Relaxed structures from a DFT study of these cases:
- Nb in place of one Ir atom in the top plane of the Ir(111) surface
- Nb in place of one Ir atom 2.2 Å below the Ir(111) surface
- Nb in place of one Ir atom 4.4 Å below the Ir(111) surface

They can include metastable forms, forms that only their symmetry keeps from distorting, and reference structures, such as a clean host or a free molecule. Many lattices were held, and may come from another functional. Learned potentials proposed many of the starting structures, and made any amorphous part.

A slab (53 Ir and 1 Nb atoms), relaxed in rev-vdW-DF2 with the first 18 atoms held:
54
Lattice="8.1915 0 0 -4.0958 7.0941 0 0 0 24.6" pbc="T T F"
Ir 1.365 0.788 5.5
Ir 4.096 0.788 5.5
Ir 6.826 0.788 5.5
Ir 0 3.153 5.5
Ir 2.731 3.153 5.5
Ir 5.461 3.153 5.5
Ir -1.365 5.518 5.5
Ir 1.365 5.518 5.5
Ir 4.096 5.518 5.5
Ir 0 0 7.73
Ir 2.731 0 7.73
Ir 5.461 0 7.73
Ir -1.365 2.365 7.73
Ir 1.365 2.365 7.73
Ir 4.096 2.365 7.73
Ir -2.73 4.729 7.73
Ir 0 4.729 7.73
Ir 2.73 4.729 7.73
Ir 0.003 1.573 9.938
Ir 2.731 1.576 9.948
Ir 5.458 1.573 9.938
Ir -1.365 3.941 9.935
Ir 1.37 3.941 9.938
Ir 4.091 3.941 9.938
Ir -2.732 6.31 9.938
Ir 0.002 6.31 9.938
Ir 2.731 6.306 9.936
Ir -0.005 3.156 12.143
Ir 5.467 3.156 12.143
Ir -1.365 5.511 12.143
Ir 1.364 0.787 12.18
Ir 4.098 0.787 12.181
Ir 6.827 0.791 12.177
Ir 2.731 3.155 12.18
Ir 1.363 5.516 12.177
Ir 4.099 5.516 12.177
Ir 0.006 0.003 14.405
Ir 2.731 0.019 14.428
Ir 5.457 0.003 14.405
Ir -1.365 2.381 14.367
Ir 1.383 2.355 14.428
Ir 4.08 2.355 14.428
Ir -2.715 4.721 14.367
Ir -0.013 4.721 14.367
Ir 2.732 4.724 14.405
Ir -0.005 1.565 16.579
Ir 5.469 1.565 16.579
Ir -1.364 3.941 16.563
Ir 1.373 3.953 16.579
Ir 4.09 3.953 16.579
Ir -2.742 6.307 16.58
Ir 0.015 6.306 16.579
Ir 2.732 6.306 16.593
Nb 2.732 1.576 16.66

A slab (53 Ir and 1 Nb atoms), relaxed in rev-vdW-DF2 with the first 18 atoms held:
54
Lattice="8.1915 0 0 -4.0958 7.0941 0 0 0 24.6" pbc="T T F"
Ir 1.365 0.788 5.5
Ir 4.096 0.788 5.5
Ir 6.826 0.788 5.5
Ir 0 3.153 5.5
Ir 2.731 3.153 5.5
Ir 5.461 3.153 5.5
Ir -1.365 5.518 5.5
Ir 1.365 5.518 5.5
Ir 4.096 5.518 5.5
Ir 0 0 7.73
Ir 2.731 0 7.73
Ir 5.461 0 7.73
Ir -1.365 2.365 7.73
Ir 1.365 2.365 7.73
Ir 4.096 2.365 7.73
Ir -2.73 4.729 7.73
Ir 0 4.729 7.73
Ir 2.73 4.729 7.73
Ir 0.008 1.581 9.927
Ir 2.723 1.581 9.927
Ir 5.461 1.574 9.939
Ir -1.364 3.94 9.943
Ir 1.365 3.932 9.927
Ir 4.094 3.94 9.943
Ir -2.731 6.308 9.943
Ir 0.002 6.307 9.939
Ir 2.728 6.307 9.939
Ir 1.365 0.789 12.183
Ir 4.098 0.787 12.162
Ir 6.823 0.787 12.163
Ir 0 3.153 12.183
Ir 2.73 3.153 12.183
Ir 5.461 3.151 12.175
Ir -1.364 5.519 12.175
Ir 1.365 5.521 12.162
Ir 4.094 5.519 12.175
Ir 2.76 0.003 14.393
Ir 8.161 0.003 14.393
Ir 4.108 2.338 14.393
Ir 6.813 2.338 14.393
Ir 1.364 2.365 14.398
Ir -2.731 4.73 14.388
Ir 0.017 4.755 14.393
Ir 2.713 4.755 14.392
Nb 5.46 0 14.466
Ir -0.006 1.574 16.575
Ir 2.734 1.574 16.575
Ir 5.46 1.561 16.615
Ir -1.374 3.947 16.554
Ir 1.364 3.947 16.575
Ir 4.104 3.946 16.554
Ir -2.731 6.297 16.554
Ir 0.013 6.314 16.615
Ir 2.717 6.314 16.615

A slab (53 Ir and 1 Nb atoms), relaxed in rev-vdW-DF2 with the first 18 atoms held:
54
Lattice="8.1915 0 0 -4.0958 7.0941 0 0 0 24.6" pbc="T T F"
Ir 1.365 0.788 5.5
Ir 4.096 0.788 5.5
Ir 6.826 0.788 5.5
Ir 0 3.153 5.5
Ir 2.731 3.153 5.5
Ir 5.461 3.153 5.5
Ir -1.365 5.518 5.5
Ir 1.365 5.518 5.5
Ir 4.096 5.518 5.5
Ir 0 0 7.73
Ir 2.731 0 7.73
Ir 5.461 0 7.73
Ir -1.365 2.365 7.73
Ir 1.365 2.365 7.73
Ir 4.096 2.365 7.73
Ir -2.73 4.729 7.73
Ir 0 4.729 7.73
Ir 2.73 4.729 7.73
Ir 2.731 1.578 9.95
Ir -1.365 3.942 9.945
Ir 1.367 3.94 9.95
Ir 4.095 3.94 9.95
Ir -2.73 6.305 9.944
Ir -0.001 6.306 9.944
Ir -0.005 1.574 9.953
Ir 5.466 1.574 9.952
Ir 2.731 6.311 9.953
Ir 1.38 0.768 12.186
Ir 4.081 0.769 12.186
Ir 6.826 0.789 12.189
Ir -0.01 3.176 12.186
Ir 2.73 3.154 12.179
Ir 5.471 3.176 12.186
Nb -1.365 5.518 12.186
Ir 1.341 5.515 12.186
Ir 4.121 5.516 12.186
Ir 0.001 0 14.398
Ir 5.461 0.001 14.398
Ir -1.365 2.366 14.398
Ir 1.372 2.369 14.402
Ir 4.089 2.369 14.401
Ir -2.727 4.732 14.426
Ir -0.002 4.732 14.426
Ir 2.731 4.722 14.402
Ir -1.365 7.092 14.426
Ir 0.009 1.582 16.581
Ir 2.731 1.599 16.625
Ir 5.453 1.582 16.581
Ir -1.364 3.937 16.603
Ir 1.383 3.932 16.625
Ir 4.078 3.931 16.625
Ir -2.735 6.31 16.602
Ir 0.006 6.309 16.603
Ir 2.731 6.297 16.581
